Relaxed structures from a DFT study of the reaction Ni(tmeda)Cl2* → Ni(CH3N(CH3)CH2CHN(CH3)CH3)Cl2* + H* on Al/Ni-terminated NiAl(110) precovered with 6.1 Cl per nm²

They can include metastable forms and reference structures, such as a clean host or a free molecule. Learned potentials proposed many of the starting structures, and made any amorphous part.

A slab (Al56Cl10Ni56), relaxed in rev-vdW-DF2 with the first 56 atoms held:
122
Lattice="14.112 0 0 -4.704 11.6418 0 0 0 25" pbc="T T F"
Ni 0 0 6
Ni 7.056 0 6
Al 4.704 0.832 6
Al 11.76 0.832 6
Ni 2.352 1.663 6
Ni 9.408 1.663 6
Al 0 2.495 6
Al 7.056 2.495 6
Ni 4.704 3.326 6
Ni 11.76 3.326 6
Al 2.352 4.158 6
Al 9.408 4.158 6
Ni 0 4.989 6
Ni 7.056 4.989 6
Al -2.352 5.821 6
Al 4.704 5.821 6
Ni 2.352 6.652 6
Ni 9.408 6.652 6
Al 0 7.484 6
Al 7.056 7.484 6
Ni -2.352 8.316 6
Ni 4.704 8.316 6
Al 2.352 9.147 6
Al 9.408 9.147 6
Ni 0 9.979 6
Ni 7.056 9.979 6
Al -2.352 10.81 6
Al 4.704 10.81 6
Ni 3.528 0 8.037
Ni 10.584 0 8.037
Al 1.176 0.832 8.037
Al 8.232 0.832 8.037
Ni 5.88 1.663 8.037
Ni 12.936 1.663 8.037
Al 3.528 2.495 8.037
Al 10.584 2.495 8.037
Ni 1.176 3.326 8.037
Ni 8.232 3.326 8.037
Al -1.176 4.158 8.037
Al 5.88 4.158 8.037
Ni 3.528 4.989 8.037
Ni 10.584 4.989 8.037
Al 1.176 5.821 8.037
Al 8.232 5.821 8.037
Ni -1.176 6.652 8.037
Ni 5.88 6.652 8.037
Al 3.528 7.484 8.037
Al 10.584 7.484 8.037
Ni 1.176 8.316 8.037
Ni 8.232 8.316 8.037
Al -1.176 9.147 8.037
Al 5.88 9.147 8.037
Ni -3.528 9.979 8.037
Ni 3.528 9.979 8.037
Al 1.176 10.81 8.037
Al 8.232 10.81 8.037
Ni 0.014 0.001 10.033
Al 11.773 0.864 10.018
Ni 2.324 1.647 10.008
Al 0.016 2.504 10.02
Al 7.042 2.482 10.014
Al 2.333 4.129 10.042
Al 9.413 4.169 10.04
Al 4.689 5.81 10.013
Al 11.745 5.832 10.031
Al -0.004 7.488 10.029
Al 2.342 9.124 10.027
Al 9.399 9.157 10.032
Al -2.332 10.82 9.999
Al 4.703 10.816 10.043
Al 4.692 0.825 10.068
Ni 9.404 1.678 10.104
Ni 4.708 3.329 10.098
Ni 11.795 3.349 10.104
Ni -0.024 5.012 10.075
Ni 2.323 6.606 10.124
Al 7.078 7.509 10.076
Ni -2.346 8.328 10.085
Ni 4.707 8.303 10.094
Ni 0.027 9.978 10.134
Ni 7.076 10.028 10.128
Ni 7.062 5.007 10.165
Ni 9.385 6.65 10.166
Ni 2.305 11.607 10.164
Ni 10.683 0.032 11.917
Ni 12.987 1.696 11.916
Ni 8.234 3.319 11.897
Ni 3.477 4.918 11.94
Ni 10.572 5.019 11.938
Ni -1.138 6.599 11.921
Ni 5.849 6.666 11.91
Ni 1.115 8.347 11.941
Ni -3.484 10.046 11.874
Ni 3.452 9.991 11.916
Ni 5.867 1.64 11.968
Ni 1.153 3.276 11.985
Ni 8.302 8.389 12.014
Ni -1.244 11.623 11.956
Al 8.248 0.805 12.118
Al 3.459 2.43 12.131
Al 3.484 7.491 12.108
Al 10.601 7.525 12.139
Al 5.896 9.151 12.12
Al 1.18 0.843 12.239
Al 10.61 2.509 12.168
Al -1.119 4.13 12.23
Al 5.844 4.164 12.151
Al 1.167 5.723 12.221
Al -1.212 9.191 12.185
Al 8.277 10.919 12.24
Al 8.253 5.873 12.336
Al 1.116 10.822 12.44
Cl 4.841 5.618 13.841
Cl 6.774 2.852 13.853
Cl 4.426 9.156 13.938
Cl 9.687 0.877 13.983
Cl 11.371 4.085 14.007
Cl 1.652 7.239 13.978
Cl -1.941 7.59 13.973
Cl 8.186 9.536 14.09
Cl 8.314 5.92 14.519
Cl 1.156 10.851 14.623
